Relaxed structures from a DFT study of these cases, among others:
- the reaction Al(CH3)2* + F* + CH4(g) → Al(CH3)3* + HF(g) at a top Al atom (originally bonded to 5 F) on α-AlF3(11-20)
- the reaction Al(CH3)3* → Al vacancy + Al(CH3)3(g) at a top Al atom (originally bonded to 5 F) on α-AlF3(11-20)
- the reaction Al* + 3 F* → Al vacancy + AlF3(g) at a top Al atom (originally bonded to 5 F) on α-AlF3(11-20)
- the reaction Al* + 3 F* + 3 CH4(g) → Al vacancy + Al(CH3)3(g) + 3 HF(g) at a top Al atom (originally bonded to 5 F) on α-AlF3(11-20)
- the vacancy left by removing a top Al atom (originally bonded to 5 F) and 3 F on α-AlF3(11-20)
- the etch reaction AlF3(s) + 3 CH4(g) → Al(CH3)3(g) + 3 HF(g) of bulk AlF3 (R-3c)
- gaseous Al(CH3)3
- the reaction Al(CH3)2* + F* + Al(CH3)3(g) → Al(CH3)3* + AlF(CH3)2(g) at a top Al atom (originally bonded to 5 F) on α-AlF3(11-20)

They can include metastable forms and reference structures, such as a clean host or a free molecule. Learned potentials proposed many of the starting structures, and made any amorphous part.

A slab (Al32C3F93H9), relaxed in r2SCAN+rVV10 with the first 20 atoms held:
137
Lattice="11.8504 0 0 4.3882 11.694 0 0 0 30" pbc="T T F"
F 0.965 1.328 6.005
F 8.915 1.521 6.021
F 5.028 4.251 6.005
F 12.96 4.435 6.013
F 9.062 7.156 6.022
F 5.164 7.356 6.008
F 13.143 10.1 6.006
F 9.213 10.267 6
F 6.961 2.878 6.901
F 11.018 5.801 6.902
F 15.077 8.724 6.902
F 7.287 11.648 6.902
Al 1.901 1.391 7.354
Al 7.961 1.445 7.357
Al 5.964 4.315 7.354
Al 12.016 4.366 7.356
Al 10.017 7.234 7.358
Al 4.225 7.288 7.354
Al 8.283 10.21 7.353
Al 14.081 10.161 7.354
F 12.886 2.873 7.969
F 5.106 5.804 7.97
F 9.157 8.728 7.975
F 13.207 11.644 7.977
F 6.497 0.772 8.133
F 3.365 2.062 8.144
F 7.431 4.985 8.143
F 2.769 6.593 8.132
F 11.475 7.905 8.144
F 6.818 9.523 8.14
F 15.547 10.855 8.124
F 10.563 3.706 8.159
F 13.491 9.255 8.733
F 8.869 11.123 8.727
F 1.335 0.507 8.772
F 8.572 2.331 8.763
F 5.376 3.431 8.765
F 12.613 5.248 8.758
F 9.441 6.356 8.773
F 4.785 8.179 8.761
F 10.883 1.442 9.249
F 7.111 7.25 9.24
F 11.178 10.179 9.226
F 3.059 4.32 9.252
Al 10.29 11.668 9.643
Al 3.954 2.848 9.666
Al 10 2.929 9.704
Al 8.022 5.781 9.675
Al 14.027 5.818 9.691
Al 6.193 8.72 9.677
Al 12.078 8.689 9.659
Al 16.143 11.636 9.66
F 4.939 1.419 10.118
F 8.986 4.345 10.144
F 13.048 7.257 10.118
F 5.252 10.189 10.126
F 7.282 0.577 10.608
F 2.582 2.226 10.637
F 11.383 3.556 10.645
F 6.608 5.151 10.582
F 3.606 6.424 10.556
F 10.697 8.111 10.647
F 7.607 9.347 10.556
F 14.734 11.033 10.557
F 12.753 9.543 11.084
F 9.585 10.83 11.074
F 0.507 0.784 11.172
F 9.325 2.063 11.157
F 4.577 3.66 11.183
F 13.404 4.991 11.176
F 8.647 6.62 11.168
F 5.588 7.874 11.171
F 15.132 8.756 11.544
F 6.953 2.865 11.615
F 7.23 11.643 11.589
F 11.019 5.845 11.66
Al 5.987 4.318 12.036
Al 14.138 10.148 12.009
Al 8.208 10.193 11.997
Al 1.911 1.392 12.083
Al 7.931 1.422 12.062
Al 4.127 7.247 12.107
Al 10.05 7.261 12.108
Al 12.036 4.437 12.21
F 5.081 5.744 12.538
F 9.089 8.719 12.493
F 13.25 11.657 12.468
F 1.111 2.889 12.557
F 10.505 3.716 12.918
F 11.165 10.215 12.916
F 6.477 0.915 13.036
F 7.388 4.849 12.995
F 2.767 6.749 12.966
F 6.824 9.637 12.978
F 15.539 10.719 12.974
F 3.428 1.874 13.092
F 11.391 7.832 13.185
F 13.502 9.366 13.508
F 8.801 11.075 13.463
F 1.351 0.611 13.632
F 8.493 2.182 13.631
F 5.436 3.424 13.631
F 9.416 6.455 13.632
F 4.793 8.075 13.618
F 10.857 1.389 13.752
H 13.197 5.992 13.819
F 7.103 7.234 13.795
C 12.447 5.235 14.06
Al 11.894 9.207 14.236
Al 10.419 11.271 14.166
Al 9.971 2.872 14.341
H 11.45 5.583 14.332
Al 4.379 2.346 14.439
Al 7.969 5.751 14.384
Al 6.236 8.736 14.369
Al 16.106 11.604 14.37
H 12.801 4.41 14.686
F 8.993 4.32 14.827
F 5.266 10.195 14.848
F 12.019 11.04 14.936
F 10.239 9.608 14.971
F 5.257 0.983 15.105
F 12.454 8.129 15.476
F 3.451 3.002 15.599
H 3.354 6.518 15.646
F 10.853 2.897 15.74
F 7.051 5.643 15.75
F 7.136 8.781 15.753
F 15.22 11.585 15.761
Al 12.693 6.347 15.981
C 2.707 6.244 16.485
H 10.212 6.564 16.563
H 2.994 5.236 16.795
C 11.072 6.049 17.009
H 10.811 4.993 17.098
H 2.942 6.916 17.315
H 11.165 6.45 18.023

A slab (Al32C3F93H9), relaxed in r2SCAN+rVV10 with the first 20 atoms held:
137
Lattice="11.8504 0 0 4.3882 11.694 0 0 0 30" pbc="T T F"
F 0.965 1.328 6.005
F 8.915 1.521 6.021
F 5.028 4.251 6.005
F 12.96 4.435 6.013
F 9.062 7.156 6.022
F 5.164 7.356 6.008
F 13.143 10.1 6.006
F 9.213 10.267 6
F 6.961 2.878 6.901
F 11.018 5.801 6.902
F 15.077 8.724 6.902
F 7.287 11.648 6.902
Al 1.901 1.391 7.354
Al 7.961 1.445 7.357
Al 5.964 4.315 7.354
Al 12.016 4.366 7.356
Al 10.017 7.234 7.358
Al 4.225 7.288 7.354
Al 8.283 10.21 7.353
Al 14.081 10.161 7.354
F 12.887 2.874 7.97
F 5.104 5.802 7.971
F 9.158 8.727 7.973
F 13.209 11.645 7.976
F 6.494 0.763 8.123
F 3.368 2.062 8.134
F 7.434 4.994 8.122
F 2.767 6.595 8.128
F 11.479 7.908 8.14
F 15.547 10.852 8.126
F 10.561 3.703 8.153
F 6.826 9.536 8.155
F 13.497 9.263 8.746
F 8.872 11.111 8.74
F 1.332 0.505 8.768
F 8.569 2.335 8.756
F 5.378 3.428 8.764
F 12.609 5.251 8.756
F 9.442 6.357 8.772
F 4.803 8.183 8.755
F 10.882 1.44 9.25
F 3.056 4.319 9.244
F 7.121 7.266 9.233
F 11.184 10.177 9.232
Al 10.295 11.667 9.646
Al 3.951 2.843 9.659
Al 9.992 2.927 9.697
Al 8.01 5.78 9.654
Al 14.025 5.817 9.686
Al 6.208 8.734 9.688
Al 12.081 8.689 9.662
Al 16.14 11.633 9.659
F 4.936 1.414 10.115
F 8.976 4.35 10.131
F 13.045 7.255 10.119
F 5.255 10.192 10.128
F 3.6 6.443 10.544
F 7.298 0.591 10.575
F 2.578 2.206 10.619
F 11.379 3.547 10.632
F 6.583 5.172 10.55
F 10.686 8.091 10.624
F 7.619 9.358 10.597
F 14.728 11.041 10.564
F 9.316 2.073 11.146
F 12.74 9.53 11.12
F 9.632 10.823 11.105
F 0.524 0.757 11.173
F 4.558 3.668 11.169
F 13.401 4.983 11.167
F 8.618 6.617 11.158
F 5.587 7.886 11.168
F 6.942 2.896 11.564
F 11 5.812 11.631
F 15.128 8.791 11.555
F 7.284 11.646 11.645
Al 7.903 1.447 12.046
Al 5.972 4.335 12.009
Al 8.263 10.196 12.048
Al 14.128 10.179 12.029
Al 1.92 1.382 12.079
Al 10.028 7.221 12.068
Al 4.119 7.27 12.092
Al 12.026 4.412 12.194
F 1.091 2.867 12.528
F 5.06 5.761 12.515
F 9.144 8.708 12.509
F 13.237 11.682 12.459
F 6.404 0.949 12.937
F 10.499 3.713 12.917
F 2.732 6.797 12.929
F 7.384 4.867 12.953
F 6.87 9.643 13.014
F 15.521 10.738 13.005
F 3.406 1.912 13.07
F 11.412 7.775 13.104
F 11.271 10.254 13.063
F 1.345 0.624 13.64
F 8.461 2.235 13.584
F 5.417 3.48 13.603
F 9.417 6.444 13.618
F 4.793 8.08 13.602
F 13.513 9.406 13.58
F 8.905 10.996 13.551
F 10.811 1.376 13.781
H 13.265 5.908 13.751
F 7.109 7.242 13.769
C 12.501 5.179 14.037
Al 11.91 9.035 14.201
Al 10.515 11.411 14.244
Al 9.94 2.875 14.34
Al 4.314 2.456 14.42
H 11.539 5.56 14.381
Al 7.949 5.748 14.359
Al 6.231 8.729 14.374
Al 16.117 11.622 14.398
H 12.849 4.32 14.618
F 8.966 4.333 14.824
F 5.266 10.184 14.839
F 7.564 0.023 15.065
F 5.147 1.1 15.079
H 3.677 6.089 15.213
F 10.567 9.702 15.157
F 12.496 7.939 15.406
F 3.334 3.186 15.494
F 10.863 2.956 15.709
F 7.001 5.639 15.704
F 7.124 8.743 15.763
Al 13.057 6.216 15.911
F 15.347 11.649 15.851
C 3.132 6.355 16.12
H 3.416 7.379 16.386
H 3.496 5.707 16.921
H 10.712 5.928 16.92
C 11.74 5.739 17.247
H 11.788 4.679 17.505
H 11.889 6.309 18.169

A slab (Al32C3F93H9), relaxed in r2SCAN+rVV10 with the first 20 atoms held:
137
Lattice="11.8504 0 0 4.3882 11.694 0 0 0 30" pbc="T T F"
F 0.965 1.328 6.005
F 8.915 1.521 6.021
F 5.028 4.251 6.005
F 12.96 4.435 6.013
F 9.062 7.156 6.022
F 5.164 7.356 6.008
F 13.143 10.1 6.006
F 9.213 10.267 6
F 6.961 2.878 6.901
F 11.018 5.801 6.902
F 15.077 8.724 6.902
F 7.287 11.648 6.902
Al 1.901 1.391 7.354
Al 7.961 1.445 7.357
Al 5.964 4.315 7.354
Al 12.016 4.366 7.356
Al 10.017 7.234 7.358
Al 4.225 7.288 7.354
Al 8.283 10.21 7.353
Al 14.081 10.161 7.354
F 12.887 2.874 7.97
F 5.104 5.802 7.971
F 9.158 8.727 7.973
F 13.209 11.645 7.976
F 6.495 0.763 8.123
F 3.368 2.061 8.134
F 7.434 4.995 8.121
F 2.767 6.594 8.127
F 11.479 7.908 8.141
F 15.547 10.852 8.126
F 10.561 3.703 8.153
F 6.826 9.537 8.156
F 13.496 9.263 8.746
F 8.872 11.11 8.741
F 1.333 0.505 8.768
F 8.569 2.335 8.756
F 5.378 3.428 8.764
F 12.609 5.251 8.756
F 9.443 6.356 8.772
F 4.803 8.183 8.755
F 10.884 1.441 9.249
F 3.055 4.317 9.244
F 7.123 7.267 9.233
F 11.183 10.175 9.233
Al 10.295 11.666 9.647
Al 3.951 2.842 9.659
Al 9.993 2.927 9.697
Al 8.011 5.781 9.654
Al 14.025 5.816 9.685
Al 6.208 8.734 9.688
Al 12.081 8.688 9.663
Al 16.14 11.634 9.659
F 4.937 1.413 10.116
F 8.975 4.35 10.131
F 13.046 7.255 10.119
F 5.254 10.192 10.129
F 6.582 5.173 10.547
F 3.602 6.441 10.54
F 7.299 0.589 10.574
F 2.58 2.203 10.62
F 11.379 3.548 10.633
F 10.688 8.089 10.627
F 7.617 9.358 10.601
F 14.727 11.042 10.562
F 9.317 2.072 11.146
F 12.74 9.53 11.12
F 9.63 10.823 11.106
F 0.524 0.758 11.174
F 4.558 3.668 11.168
F 13.402 4.983 11.167
F 8.619 6.617 11.157
F 5.588 7.884 11.167
F 15.129 8.792 11.55
F 6.944 2.895 11.558
F 11.002 5.812 11.634
F 7.281 11.643 11.651
Al 7.905 1.447 12.044
Al 5.973 4.334 12.005
Al 14.128 10.179 12.027
Al 1.919 1.382 12.082
Al 10.029 7.22 12.07
Al 4.118 7.269 12.088
Al 8.262 10.195 12.052
Al 12.028 4.413 12.196
F 1.091 2.867 12.528
F 5.059 5.759 12.515
F 9.145 8.708 12.511
F 13.237 11.682 12.459
F 6.405 0.95 12.936
F 10.502 3.714 12.92
F 7.387 4.867 12.945
F 2.728 6.799 12.919
F 6.875 9.641 13.027
F 15.522 10.738 13.002
F 3.406 1.913 13.074
F 11.412 7.775 13.109
F 11.272 10.253 13.064
F 1.342 0.626 13.642
F 8.461 2.237 13.582
F 5.424 3.475 13.598
F 9.414 6.443 13.619
F 4.789 8.08 13.595
F 13.513 9.406 13.579
F 8.907 10.996 13.553
H 13.259 5.92 13.743
F 10.808 1.375 13.783
F 7.108 7.242 13.771
C 12.51 5.182 14.039
Al 11.912 9.036 14.204
Al 10.518 11.412 14.243
Al 9.939 2.876 14.341
Al 4.318 2.458 14.419
H 11.548 5.548 14.397
Al 7.943 5.745 14.356
Al 6.222 8.723 14.379
Al 16.113 11.621 14.398
H 12.878 4.326 14.612
F 8.963 4.332 14.824
F 5.262 10.184 14.839
F 7.566 0.025 15.064
F 5.15 1.102 15.079
H 3.715 6.044 15.202
F 10.568 9.702 15.159
F 12.501 7.942 15.41
F 3.346 3.198 15.493
F 10.862 2.958 15.71
F 6.981 5.621 15.69
F 7.084 8.717 15.786
F 15.34 11.642 15.85
Al 13.094 6.224 15.902
C 3.171 6.395 16.08
H 3.448 7.443 16.239
H 3.545 5.834 16.94
H 10.778 5.874 16.967
C 11.82 5.719 17.267
H 11.907 4.662 17.528
H 11.976 6.298 18.182
